Relaxed structures from a DFT study of N on O's site next to interstitial H in Cu2O (Pn-3m)

They can include metastable forms and reference structures, such as a clean host or a free molecule. Learned potentials proposed many of the starting structures, and made any amorphous part.

A periodic cell (80 Cu, 1 H, 1 N and 39 O atoms), relaxed in HSE06:
121
Lattice="-8.5633 4.2816 8.5633 8.5633 -8.5633 4.2816 8.5633 4.2816 8.5633" pbc="T T T"
Cu 1.044 -1.071 1.092
O 2.121 -2.152 2.158
Cu 3.208 -1.095 3.236
Cu 1.229 0.82 3.271
O 4.311 -4.284 4.246
O 0.007 -0.119 4.338
O 4.289 -0.026 4.308
Cu 5.37 -5.347 5.334
Cu 7.518 -3.206 5.286
Cu 7.471 -7.49 5.35
Cu 3.248 -3.244 5.352
Cu 1.089 -1.161 5.407
Cu 5.371 -1.102 5.359
Cu -1.05 1.018 5.36
Cu 3.218 1.054 5.375
O 6.428 -6.406 6.43
O 6.45 -2.184 6.41
O -2.126 2.124 6.4
O 2.14 2.145 6.422
O 6.446 2.111 6.432
O 2.189 -2.204 6.461
H 9.612 -5.918 6.927
Cu 7.427 -5.31 7.533
Cu 1.088 -3.251 7.52
Cu 5.366 -3.229 7.495
Cu 9.613 -3.174 7.517
Cu -1.066 -1.061 7.487
Cu 3.239 -1.1 7.513
Cu 7.503 -1.095 7.481
Cu 5.37 1.046 7.498
Cu -3.213 1.082 7.481
Cu 1.066 1.082 7.492
Cu -1.094 3.216 7.483
Cu 3.209 3.218 7.49
Cu 7.496 3.202 7.501
Cu -5.412 3.275 7.562
O 4.284 -4.28 8.578
O 8.542 -4.266 8.58
O -0.015 0.024 8.562
O 4.301 -0.016 8.574
O 8.558 -0.008 8.552
Cu 5.353 -5.359 9.638
Cu 3.205 -3.209 9.641
Cu 1.06 -1.055 9.617
Cu 9.622 -1.073 9.631
Cu -1.106 1.115 9.597
Cu 3.235 1.093 9.606
Cu 7.486 1.059 9.621
Cu 5.349 3.218 9.622
Cu 1.059 3.258 9.598
Cu 9.617 -5.33 9.664
Cu 7.451 -3.227 9.667
Cu 11.792 -3.192 9.657
Cu 5.338 -1.099 9.663
Cu -3.325 3.3 9.656
O -2.195 2.2 10.641
O 2.181 2.213 10.638
O 2.125 -2.127 10.69
O 10.687 -2.139 10.709
O 6.413 2.133 10.683
O 6.362 -2.192 10.756
Cu -1.078 -1.038 11.699
Cu -3.219 1.098 11.728
Cu 1.083 1.147 11.67
Cu -1.098 3.231 11.73
Cu 1.045 -3.191 11.769
Cu 9.6 -3.199 11.773
Cu 13.91 -3.202 11.766
Cu 7.454 -1.107 11.791
Cu 11.776 -1.07 11.764
Cu 3.203 -1.05 11.755
Cu 9.621 1.037 11.775
Cu 5.345 1.074 11.763
Cu 7.49 3.155 11.789
Cu 3.23 3.253 11.756
Cu -3.226 5.352 11.806
Cu 1.069 5.352 11.768
Cu 5.359 5.365 11.781
Cu 5.235 -3.182 11.858
O 0.009 0.065 12.705
O 8.509 -4.253 12.839
O 12.842 -4.27 12.84
O 17.111 -4.274 12.85
O 4.271 0.018 12.839
O 8.546 -0.035 12.838
O -0.005 4.266 12.817
O 4.286 4.303 12.857
O 4.101 -4.156 12.967
Cu 1.221 -0.999 13.659
Cu 7.439 -3.193 13.923
Cu 11.775 -3.2 13.914
Cu 9.626 -1.084 13.917
Cu 5.329 -1.044 13.929
Cu 3.206 1.099 13.909
Cu 7.492 1.051 13.91
Cu 1.067 3.214 13.903
Cu 5.358 3.219 13.912
Cu -1.059 5.33 13.907
Cu 3.223 5.372 13.937
Cu 2.904 -3.123 14.003
O 6.378 -2.126 15.007
O 10.709 -2.134 14.993
O 6.438 2.148 14.97
O 2.129 2.156 14.991
O 2.161 6.44 15.02
N 1.978 -1.961 15.152
Cu 7.478 -1.077 16.07
Cu 11.778 -1.069 16.069
Cu 3.22 -0.99 16.134
Cu 5.386 1.096 16.069
Cu 3.202 3.231 16.051
Cu 1.077 5.356 16.065
O 8.562 -0.025 17.144
O 4.271 4.308 17.117
O 4.351 0.043 17.179
Cu 5.391 -1.07 18.228
Cu 9.642 -1.077 18.222
Cu 7.491 1.064 18.195
Cu 5.341 3.227 18.179
Cu 3.197 5.364 18.197
O 6.405 2.143 19.242

A periodic cell (80 Cu, 1 H, 1 N and 39 O atoms), relaxed in DD-r2SCAN (12.1% exact exchange):
121
Lattice="-8.4975 4.2487 8.4975 8.4975 -8.4975 4.2487 8.4975 4.2487 8.4975" pbc="T T T"
Cu 1.032 -1.057 1.095
O 2.106 -2.135 2.146
Cu 3.191 -1.094 3.22
Cu 1.267 0.781 3.256
O 4.287 -4.253 4.206
O 0.024 -0.127 4.312
O 4.269 -0.039 4.286
Cu 7.473 -3.188 5.246
Cu 7.393 -7.439 5.308
Cu 5.334 -5.306 5.291
Cu 3.236 -3.226 5.313
Cu 5.344 -1.107 5.327
Cu -1.027 1.003 5.319
Cu 3.201 1.036 5.338
Cu 1.092 -1.165 5.377
O -2.099 2.101 6.345
O 6.378 -6.353 6.388
O 2.187 -2.2 6.422
O 6.415 -2.181 6.369
O 2.129 2.125 6.369
O 6.4 2.092 6.379
H 9.473 -5.909 6.851
Cu 5.332 -3.21 7.447
Cu -1.052 -1.058 7.432
Cu 7.455 -1.09 7.427
Cu 5.335 1.036 7.441
Cu -3.179 1.072 7.421
Cu 1.063 1.072 7.433
Cu -1.083 3.189 7.425
Cu 3.184 3.192 7.432
Cu 7.437 3.175 7.443
Cu 7.351 -5.256 7.493
Cu 1.089 -3.234 7.472
Cu 9.538 -3.14 7.476
Cu 3.225 -1.097 7.463
Cu -5.37 3.26 7.52
O 4.252 -4.245 8.525
O 8.473 -4.227 8.524
O -0.011 0.024 8.496
O 4.275 -0.015 8.513
O 8.497 -0.004 8.487
Cu 1.054 -1.047 9.544
Cu -1.096 1.111 9.516
Cu 3.216 1.091 9.53
Cu 7.433 1.057 9.547
Cu 1.047 3.241 9.524
Cu 5.308 3.199 9.549
Cu 5.319 -5.322 9.565
Cu 9.542 -5.282 9.601
Cu 3.181 -3.183 9.579
Cu 7.387 -3.204 9.607
Cu 11.698 -3.172 9.586
Cu 5.296 -1.092 9.6
Cu 9.549 -1.064 9.56
Cu -3.308 3.287 9.592
O 2.17 2.208 10.55
O 2.107 -2.108 10.616
O 10.602 -2.126 10.632
O 6.37 2.125 10.6
O -2.176 2.189 10.55
O 6.304 -2.181 10.687
Cu -1.065 -1.029 11.607
Cu -3.189 1.091 11.63
Cu 1.08 1.148 11.572
Cu -1.086 3.205 11.636
Cu 1.03 -3.16 11.689
Cu 9.517 -3.174 11.688
Cu 13.799 -3.177 11.678
Cu 7.395 -1.104 11.707
Cu 11.687 -1.064 11.673
Cu 3.18 -1.035 11.667
Cu 9.552 1.022 11.684
Cu 5.311 1.072 11.672
Cu 7.444 3.131 11.703
Cu 3.21 3.232 11.668
Cu -3.194 5.308 11.73
Cu 1.064 5.31 11.684
Cu 5.32 5.323 11.698
Cu 5.18 -3.15 11.787
O 0.02 0.067 12.6
O 8.429 -4.215 12.747
O 12.737 -4.236 12.743
O 4.245 0.025 12.74
O 8.485 -0.041 12.74
O 0.001 4.226 12.72
O 16.972 -4.241 12.757
O 4.259 4.267 12.766
O 4.053 -4.108 12.891
Cu 1.247 -0.982 13.532
Cu 7.369 -3.164 13.824
Cu 11.682 -3.174 13.812
Cu 9.555 -1.078 13.815
Cu 5.292 -1.024 13.828
Cu 7.44 1.037 13.806
Cu 3.186 1.095 13.804
Cu 1.065 3.186 13.801
Cu 5.323 3.188 13.81
Cu -1.046 5.283 13.801
Cu 3.21 5.332 13.84
Cu 2.844 -3.097 13.904
O 6.321 -2.102 14.903
O 10.629 -2.115 14.887
O 2.118 2.138 14.885
O 6.394 2.124 14.86
O 2.159 6.394 14.914
N 1.93 -1.938 15.044
Cu 5.344 1.082 15.948
Cu 3.183 3.21 15.932
Cu 1.077 5.318 15.947
Cu 7.42 -1.068 15.957
Cu 11.689 -1.059 15.957
Cu 3.16 -0.974 16.022
O 4.31 0.037 17.046
O 8.5 -0.028 17.022
O 4.244 4.281 16.988
Cu 5.302 3.205 18.04
Cu 5.346 -1.067 18.085
Cu 9.576 -1.069 18.092
Cu 7.435 1.054 18.062
Cu 3.176 5.328 18.059
O 6.355 2.126 19.097

A periodic cell (80 Cu, 1 H, 1 N and 39 O atoms), relaxed in r2SCAN:
121
Lattice="-8.4939 4.2469 8.4939 8.4939 -8.4939 4.2469 8.4939 4.2469 8.4939" pbc="T T T"
Cu 1.031 -1.047 1.105
O 2.111 -2.137 2.144
Cu 3.206 -1.108 3.222
Cu 1.345 0.731 3.263
O 4.287 -4.252 4.196
O 0.036 -0.114 4.311
O 4.291 -0.055 4.287
Cu 7.352 -7.448 5.295
Cu 5.329 -5.304 5.287
Cu 3.241 -3.227 5.309
Cu 7.479 -3.188 5.251
Cu 5.359 -1.119 5.337
Cu -1.017 1.008 5.319
Cu 3.208 1.019 5.324
Cu 1.096 -1.161 5.375
O -2.095 2.1 6.341
O 2.132 2.114 6.347
O 6.368 -6.348 6.39
O 2.191 -2.201 6.417
O 6.426 -2.189 6.384
O 6.396 2.099 6.367
H 9.385 -5.972 6.798
Cu -1.05 -1.06 7.428
Cu 7.468 -1.088 7.429
Cu 5.338 1.039 7.432
Cu -3.17 1.066 7.414
Cu 1.065 1.071 7.42
Cu -1.079 3.186 7.422
Cu 3.178 3.182 7.419
Cu 7.432 3.178 7.437
Cu 7.319 -5.24 7.506
Cu 1.092 -3.23 7.472
Cu 5.332 -3.214 7.456
Cu 9.535 -3.133 7.485
Cu 3.23 -1.098 7.457
Cu -5.364 3.272 7.53
O 4.242 -4.242 8.528
O 8.461 -4.221 8.525
O -0.009 0.027 8.486
O 4.28 -0.013 8.505
O 8.505 0.007 8.484
Cu 1.053 -1.045 9.535
Cu -1.092 1.114 9.507
Cu 3.219 1.093 9.52
Cu 7.441 1.071 9.539
Cu 1.041 3.241 9.522
Cu 5.306 3.206 9.541
Cu 5.317 -5.322 9.558
Cu 9.535 -5.272 9.601
Cu 3.173 -3.179 9.582
Cu 7.375 -3.203 9.611
Cu 11.681 -3.183 9.574
Cu 5.291 -1.089 9.601
Cu 9.55 -1.062 9.556
Cu -3.311 3.296 9.598
O -2.172 2.192 10.541
O 2.171 2.207 10.54
O 2.101 -2.101 10.613
O 10.594 -2.133 10.628
O 6.379 2.142 10.59
O 6.293 -2.18 10.691
Cu -1.064 -1.027 11.605
Cu -3.185 1.092 11.619
Cu 1.078 1.15 11.564
Cu -1.08 3.203 11.63
Cu 9.505 -3.175 11.684
Cu 13.784 -3.176 11.676
Cu 1.022 -3.146 11.695
Cu 7.389 -1.104 11.706
Cu 11.681 -1.07 11.666
Cu 3.185 -1.027 11.655
Cu 9.554 1.015 11.674
Cu 5.322 1.084 11.657
Cu 7.453 3.142 11.698
Cu 3.21 3.229 11.661
Cu -3.171 5.297 11.737
Cu 1.065 5.307 11.685
Cu 5.314 5.32 11.697
Cu 5.166 -3.136 11.797
O 0.023 0.068 12.596
O 8.416 -4.21 12.75
O 12.717 -4.238 12.733
O 4.259 0.033 12.722
O 8.483 -0.039 12.732
O 0.006 4.219 12.721
O 16.956 -4.237 12.756
O 4.258 4.259 12.765
O 4.042 -4.089 12.908
Cu 1.299 -0.969 13.49
Cu 7.355 -3.158 13.825
Cu 11.666 -3.175 13.805
Cu 9.55 -1.076 13.81
Cu 5.306 -1.008 13.816
Cu 7.44 1.036 13.802
Cu 3.191 1.093 13.788
Cu 1.071 3.181 13.802
Cu 5.323 3.181 13.807
Cu -1.042 5.283 13.795
Cu 3.218 5.333 13.838
Cu 2.798 -3.097 13.896
O 6.314 -2.09 14.905
O 10.621 -2.114 14.884
O 2.123 2.127 14.879
O 6.391 2.115 14.861
O 2.174 6.403 14.912
N 1.88 -1.939 15.033
Cu 5.329 1.07 15.937
Cu 3.187 3.206 15.921
Cu 1.091 5.325 15.94
Cu 7.417 -1.061 15.957
Cu 11.677 -1.057 15.956
Cu 3.089 -0.968 16.018
O 4.283 0.019 17.02
O 8.5 -0.023 17.022
O 4.246 4.277 16.977
Cu 5.301 3.201 18.034
Cu 3.181 5.328 18.047
Cu 5.331 -1.072 18.063
Cu 9.579 -1.062 18.09
Cu 7.43 1.056 18.06
O 6.348 2.124 19.095

The perfect supercell (160 Cu and 80 O atoms), relaxed in r2SCAN:
240
Lattice="4.2469 8.4939 12.7408 -4.2469 8.4939 -12.7408 -12.7408 8.4939 4.2469" pbc="T T T"
Cu -5.309 9.556 -11.679
O -6.371 10.618 -10.617
Cu -3.186 9.556 -9.556
Cu -9.556 11.679 -9.555
Cu -11.68 13.802 -9.555
O -4.248 8.494 -8.494
O -8.495 12.741 -8.494
Cu -3.186 7.432 -7.432
Cu -5.309 9.556 -7.432
Cu -7.433 11.679 -7.432
Cu -3.186 11.679 -7.432
Cu -9.557 13.803 -7.432
Cu -15.927 15.926 -7.432
O -2.124 6.371 -6.37
O -6.371 10.617 -6.37
O -2.124 10.617 -6.37
O -14.865 14.864 -6.37
O -10.618 14.864 -6.37
Cu -3.186 5.309 -5.308
Cu -5.31 7.432 -5.308
Cu -7.433 9.555 -5.308
Cu -3.186 9.556 -5.309
Cu -9.556 11.679 -5.308
Cu -5.31 11.679 -5.308
Cu -11.68 13.803 -5.308
Cu -7.433 13.803 -5.309
Cu -3.186 13.803 -5.308
Cu -13.803 15.926 -5.309
Cu -9.556 15.926 -5.309
O -8.494 8.494 -4.247
O -4.248 8.494 -4.247
O -12.742 12.741 -4.246
O -8.494 12.741 -4.247
O -4.248 12.741 -4.247
O -12.742 16.988 -4.247
Cu -1.062 5.309 -3.185
Cu -7.433 7.432 -3.185
Cu -3.186 7.432 -3.185
Cu -9.556 9.555 -3.185
Cu -5.309 9.556 -3.185
Cu -1.062 9.556 -3.185
Cu -11.68 11.679 -3.185
Cu -7.433 11.679 -3.185
Cu -3.186 11.679 -3.185
Cu -13.803 13.803 -3.185
Cu -9.556 13.803 -3.185
Cu -5.309 13.803 -3.185
Cu -1.062 13.802 -3.185
Cu -11.68 15.926 -3.185
Cu -7.433 15.926 -3.185
Cu -13.803 18.05 -3.185
Cu -9.556 18.049 -3.185
O -6.371 6.37 -2.123
O -2.124 6.37 -2.123
O -10.618 10.617 -2.123
O -6.371 10.617 -2.123
O -2.124 10.617 -2.124
O -10.618 14.864 -2.123
O -6.371 14.864 -2.123
O -2.124 14.864 -2.123
O -10.618 19.111 -2.124
Cu -1.063 3.185 -1.062
Cu -3.186 5.309 -1.061
Cu -5.309 7.432 -1.061
Cu -1.063 7.432 -1.062
Cu -7.433 9.555 -1.061
Cu -3.186 9.555 -1.062
Cu -13.803 11.679 -1.061
Cu -9.556 11.679 -1.061
Cu -5.309 11.679 -1.061
Cu -1.063 11.679 -1.062
Cu -11.68 13.803 -1.061
Cu -7.433 13.802 -1.061
Cu -3.186 13.802 -1.062
Cu -13.803 15.926 -1.062
Cu -9.556 15.926 -1.062
Cu -5.309 15.926 -1.061
Cu -1.063 15.926 -1.061
Cu -11.679 18.049 -1.062
Cu -7.432 18.049 -1.062
Cu -13.803 20.173 -1.062
O -0.001 0 0
O -4.248 4.247 0.001
O -0.001 4.247 0
O -8.495 8.493 0
O -4.248 8.494 0
O -0.001 8.494 0
O -12.741 12.741 0
O -8.494 12.74 0
O -4.248 12.741 0
O -0.001 12.741 0
O -12.741 16.988 0
O -8.494 16.987 0
O -4.247 16.988 0
O -12.742 21.235 0
Cu -3.186 3.185 1.062
Cu -5.309 5.308 1.062
Cu -1.062 5.309 1.062
Cu -7.433 7.432 1.062
Cu -3.186 7.432 1.062
Cu -9.556 9.555 1.062
Cu -5.309 9.555 1.062
Cu -1.062 9.556 1.062
Cu -11.68 11.679 1.062
Cu -7.433 11.679 1.062
Cu -3.186 11.679 1.062
Cu -9.556 13.802 1.062
Cu -5.309 13.802 1.062
Cu -1.063 13.802 1.062
Cu -11.679 15.926 1.062
Cu -7.433 15.926 1.062
Cu -3.186 15.926 1.062
Cu -9.556 18.049 1.062
Cu -5.309 18.049 1.062
Cu -11.68 20.173 1.062
Cu -7.433 20.173 1.062
O -6.371 6.37 2.124
O -2.124 6.371 2.124
O -10.618 10.617 2.124
O -6.371 10.617 2.124
O -2.124 10.617 2.124
O -10.618 14.864 2.123
O -6.371 14.864 2.124
O -2.124 14.864 2.124
O -10.618 19.111 2.123
O -6.371 19.111 2.124
Cu -1.062 3.186 3.186
Cu -3.186 5.309 3.186
Cu 1.061 5.309 3.185
Cu -9.557 7.432 3.185
Cu -5.31 7.432 3.185
Cu -1.062 7.432 3.185
Cu -11.68 9.555 3.185
Cu -7.433 9.555 3.185
Cu -3.186 9.556 3.185
Cu 1.061 9.556 3.185
Cu -9.557 11.679 3.185
Cu -5.31 11.679 3.185
Cu -1.062 11.679 3.186
Cu -11.68 13.803 3.185
Cu -7.433 13.802 3.185
Cu -3.186 13.803 3.186
Cu 1.061 13.803 3.186
Cu -9.556 15.926 3.185
Cu -5.309 15.926 3.186
Cu -1.062 15.926 3.186
Cu -11.68 18.049 3.185
Cu -7.433 18.049 3.185
Cu -3.186 18.05 3.186
Cu -9.557 20.172 3.185
Cu -11.68 22.296 3.186
O -0.001 4.247 4.247
O -8.495 8.494 4.247
O -4.248 8.494 4.247
O 0 8.494 4.247
O -8.495 12.74 4.247
O -4.248 12.741 4.247
O -0.001 12.741 4.247
O -8.495 16.988 4.247
O -4.248 16.988 4.247
O -8.495 21.234 4.247
Cu -1.062 5.309 5.309
Cu -7.433 7.432 5.309
Cu -3.186 7.432 5.309
Cu 1.061 7.432 5.309
Cu -9.557 9.556 5.309
Cu -5.309 9.555 5.309
Cu -1.062 9.556 5.309
Cu -11.68 11.679 5.309
Cu -7.433 11.679 5.309
Cu -3.186 11.679 5.309
Cu 1.061 11.679 5.309
Cu -9.556 13.803 5.309
Cu -5.309 13.802 5.309
Cu -1.062 13.803 5.309
Cu -11.68 15.926 5.309
Cu -7.433 15.926 5.309
Cu -3.186 15.926 5.309
Cu -9.556 18.05 5.309
Cu -5.309 18.05 5.309
Cu -11.68 20.173 5.309
Cu -7.433 20.173 5.309
Cu -9.557 22.296 5.309
O -2.124 6.371 6.37
O 2.123 6.37 6.371
O -10.618 10.617 6.37
O -6.371 10.617 6.37
O -2.124 10.617 6.37
O 2.123 10.617 6.371
O -10.618 14.864 6.37
O -6.371 14.864 6.371
O -2.124 14.864 6.371
O -10.618 19.112 6.37
O -6.371 19.111 6.371
Cu -1.063 7.432 7.432
Cu -7.433 9.556 7.432
Cu -3.186 9.555 7.432
Cu 1.061 9.556 7.432
Cu -9.556 11.679 7.432
Cu -5.309 11.679 7.432
Cu -1.062 11.679 7.432
Cu -7.433 13.802 7.432
Cu -3.186 13.802 7.432
Cu -9.556 15.926 7.432
Cu -5.309 15.926 7.432
Cu -7.433 18.049 7.433
Cu -9.556 20.173 7.432
O -4.247 8.494 8.494
O -0.001 8.494 8.494
O -8.495 12.741 8.494
O -4.247 12.74 8.494
O -0.001 12.741 8.494
O -8.494 16.988 8.494
Cu 1.061 7.432 9.556
Cu -1.062 9.556 9.556
Cu 3.185 9.556 9.556
Cu -7.433 11.679 9.555
Cu -3.186 11.679 9.556
Cu 1.061 11.679 9.556
Cu -9.556 13.802 9.556
Cu -5.309 13.802 9.556
Cu -1.062 13.802 9.556
Cu -7.433 15.926 9.556
Cu -9.556 18.05 9.556
O -2.124 10.617 10.618
O 2.123 10.617 10.618
O -6.371 14.864 10.617
Cu 1.061 9.555 11.679
Cu -5.309 11.679 11.679
Cu -1.062 11.679 11.68
Cu -7.433 13.802 11.679
Cu -3.186 13.802 11.68
Cu -9.556 15.926 11.679
Cu -5.309 15.926 11.679
Cu -7.433 18.049 11.679
O -4.248 12.74 12.741
O -8.494 16.988 12.741
Cu -5.31 13.802 13.803
Cu -7.433 15.926 13.803
O -6.371 14.864 14.865

A periodic cell (160 Cu, 1 H, 1 N and 79 O atoms), relaxed in r2SCAN:
241
Lattice="4.2469 8.4939 12.7408 -4.2469 8.4939 -12.7408 -12.7408 8.4939 4.2469" pbc="T T T"
Cu -5.389 9.536 -11.699
O -6.378 10.631 -10.605
Cu -11.684 13.822 -9.551
Cu -9.561 11.706 -9.54
O -8.509 12.766 -8.465
O -4.228 8.37 -8.426
Cu -9.597 13.851 -7.452
Cu -3.164 7.326 -7.362
Cu -5.281 9.495 -7.42
Cu -7.433 11.68 -7.435
Cu -3.209 11.706 -7.383
Cu -15.967 15.938 -7.389
O -6.355 10.597 -6.406
O -2.13 10.608 -6.368
O -10.683 14.934 -6.433
O -14.897 14.849 -6.342
Cu -11.692 13.832 -5.357
Cu -3.169 5.256 -5.28
Cu -5.301 7.41 -5.296
Cu -7.416 9.552 -5.323
Cu -3.186 9.551 -5.297
Cu -9.555 11.672 -5.324
Cu -5.303 11.658 -5.33
Cu -7.441 13.802 -5.32
Cu -3.191 13.788 -5.317
Cu -13.804 15.888 -5.274
Cu -9.597 15.942 -5.339
Cu -15.675 17.723 -5.231
O -12.704 12.726 -4.288
O -8.481 12.719 -4.263
O -4.256 12.725 -4.256
O -8.511 16.961 -4.254
O -8.478 8.503 -4.245
O -4.247 8.485 -4.238
O -12.727 16.956 -4.219
Cu -7.422 7.44 -3.178
Cu -3.182 7.431 -3.176
Cu -5.31 9.544 -3.176
Cu -9.551 9.553 -3.182
Cu -1.079 9.57 -3.171
Cu -11.66 11.666 -3.207
Cu -7.426 11.662 -3.19
Cu -3.198 11.673 -3.179
Cu -13.755 13.755 -3.185
Cu -9.529 13.784 -3.195
Cu -5.308 13.794 -3.193
Cu -11.649 15.901 -3.174
Cu -7.436 15.911 -3.193
Cu -13.801 18.018 -3.16
Cu -9.552 18.034 -3.182
O -6.362 6.381 -2.11
O -2.108 6.373 -2.126
O -10.622 10.607 -2.119
O -6.374 10.604 -2.115
O -2.141 10.622 -2.1
O -14.804 14.782 -2.078
O -10.574 14.847 -2.122
O -6.363 14.861 -2.13
O -2.123 14.852 -2.123
O -10.596 19.107 -2.114
Cu -1.053 3.213 -1.121
Cu -3.174 5.315 -1.065
Cu -1.049 7.445 -1.071
Cu -13.802 11.661 -1.075
Cu -9.546 11.663 -1.063
Cu -5.311 11.667 -1.057
Cu -1.064 11.69 -1.059
Cu -11.658 13.79 -1.08
Cu -7.409 13.783 -1.068
Cu -3.183 13.788 -1.062
Cu -9.532 15.929 -1.063
Cu -5.31 15.926 -1.062
Cu -1.073 15.923 -1.06
Cu -11.681 18.063 -1.059
Cu -7.428 18.062 -1.061
Cu -13.805 20.164 -1.062
Cu -5.305 7.44 -1.039
Cu -7.435 9.552 -1.043
Cu -3.197 9.559 -1.032
Cu -13.781 15.903 -1.041
O -4.241 4.257 -0.004
O -8.501 8.499 0.024
O -4.254 8.5 0.038
O -12.745 12.744 -0.031
O -8.459 12.709 -0.007
O -4.246 12.727 0.001
O -12.757 17.017 0.002
O -8.493 17.008 0.003
O -4.258 16.989 0.008
O -0.032 16.996 0.008
O -12.742 21.236 -0.01
Cu -1.035 5.32 1.002
Cu -11.682 11.682 1.025
Cu -13.796 13.809 1.042
Cu -9.504 13.816 1.025
Cu -11.653 15.971 1.032
Cu -3.186 3.195 1.062
Cu -5.302 5.316 1.064
Cu -7.435 7.436 1.076
Cu -3.182 7.417 1.07
Cu -5.345 9.526 1.112
Cu -1.073 9.545 1.063
Cu -9.567 9.563 1.079
Cu -7.441 11.638 1.091
Cu -3.197 11.66 1.068
Cu -5.296 13.805 1.054
Cu -1.062 13.803 1.055
Cu -7.415 15.95 1.052
Cu -3.191 15.927 1.067
Cu -9.551 18.075 1.064
Cu -5.313 18.062 1.065
Cu -11.678 20.189 1.062
Cu -7.432 20.196 1.066
Cu -13.801 22.292 1.058
O -2.113 6.331 2.103
O -6.367 6.375 2.127
O -10.635 10.639 2.116
O -2.148 10.588 2.13
O -10.545 14.925 2.059
O -6.343 14.89 2.104
O -2.134 14.851 2.12
O -10.612 19.137 2.127
O -6.362 19.138 2.124
O -6.431 10.556 2.185
Cu -11.65 13.881 3.087
Cu -1.179 3.245 3.248
Cu -3.187 5.299 3.187
Cu 1.035 5.351 3.219
Cu -5.334 7.446 3.201
Cu -1.068 7.405 3.173
Cu 1.035 9.543 3.191
Cu -11.716 9.596 3.198
Cu -3.228 9.553 3.2
Cu -5.349 11.646 3.202
Cu -1.082 11.642 3.194
Cu -9.552 11.718 3.153
Cu -7.41 13.833 3.162
Cu -3.197 13.784 3.175
Cu 1.048 13.752 3.195
Cu -5.286 15.937 3.185
Cu -1.058 15.862 3.218
Cu -9.516 15.971 3.166
Cu -3.179 18.05 3.199
Cu -11.675 18.076 3.187
Cu -7.423 18.082 3.193
Cu -9.558 20.205 3.19
Cu -11.659 22.326 3.196
Cu -9.615 7.526 3.275
Cu -7.563 9.604 3.292
O -12.719 12.813 4.122
O -0.029 8.478 4.249
O -4.266 12.724 4.231
O -8.48 12.781 4.218
O -12.734 17.004 4.241
O -12.732 21.249 4.235
O -0.025 4.253 4.261
O -4.306 8.522 4.277
O -0.013 12.692 4.258
O -8.482 17.023 4.261
O -4.23 16.984 4.265
O -8.504 21.268 4.256
O -8.693 8.656 4.402
Cu -11.435 11.762 4.992
Cu -1.09 5.322 5.312
Cu 1.045 7.419 5.305
Cu -3.233 7.453 5.319
Cu -1.091 9.541 5.311
Cu -5.379 9.582 5.333
Cu 1.055 11.634 5.314
Cu -7.435 11.737 5.31
Cu -3.207 11.671 5.305
Cu -9.556 13.836 5.282
Cu -5.307 13.805 5.296
Cu -1.064 13.763 5.323
Cu -11.679 15.942 5.31
Cu -7.42 15.949 5.31
Cu -3.172 15.912 5.321
Cu -9.566 18.065 5.32
Cu -5.302 18.055 5.308
Cu -11.689 20.18 5.31
Cu -7.438 20.196 5.305
Cu -9.575 22.316 5.32
Cu -7.565 7.544 5.351
Cu -9.941 9.639 5.396
O -2.154 6.39 6.362
O 2.116 6.364 6.367
O -2.15 10.608 6.372
O 2.126 10.581 6.374
O -6.431 10.651 6.399
O -2.115 14.842 6.38
O -10.631 14.866 6.369
O -6.352 14.882 6.36
O -10.645 19.108 6.382
O -6.379 19.118 6.354
N -10.857 10.789 6.541
H -11.845 11.025 6.789
Cu -1.081 7.432 7.432
Cu -3.207 9.542 7.434
Cu 1.058 9.528 7.437
Cu -5.334 11.69 7.447
Cu -1.085 11.663 7.438
Cu -7.409 13.821 7.429
Cu -3.185 13.791 7.44
Cu -9.558 15.925 7.422
Cu -5.292 15.937 7.431
Cu -7.432 18.052 7.422
Cu -9.555 20.164 7.422
Cu -7.436 9.559 7.481
Cu -9.643 11.764 7.517
O -0.009 8.476 8.5
O -4.251 12.737 8.502
O -0.024 12.718 8.508
O -8.45 12.761 8.509
O -8.485 16.979 8.481
Cu 1.057 7.415 9.557
Cu -1.062 9.548 9.559
Cu 3.187 9.538 9.557
Cu -7.407 11.681 9.567
Cu -3.185 11.677 9.559
Cu 1.049 11.658 9.56
Cu -9.54 13.808 9.56
Cu -5.301 13.808 9.567
Cu -1.067 13.8 9.569
Cu -7.424 15.927 9.554
Cu -9.552 18.026 9.551
O -2.115 10.621 10.617
O 2.122 10.601 10.615
O -6.363 14.873 10.625
Cu 1.059 9.551 11.688
Cu -5.303 11.689 11.69
Cu -1.056 11.686 11.679
Cu -7.429 13.808 11.679
Cu -3.186 13.817 11.689
Cu -9.558 15.911 11.681
Cu -5.309 15.932 11.697
Cu -7.436 18.036 11.684
O -8.491 16.966 12.747
O -4.255 12.764 12.752
Cu -5.292 13.838 13.83
Cu -7.415 15.935 13.826
O -6.332 14.909 14.906
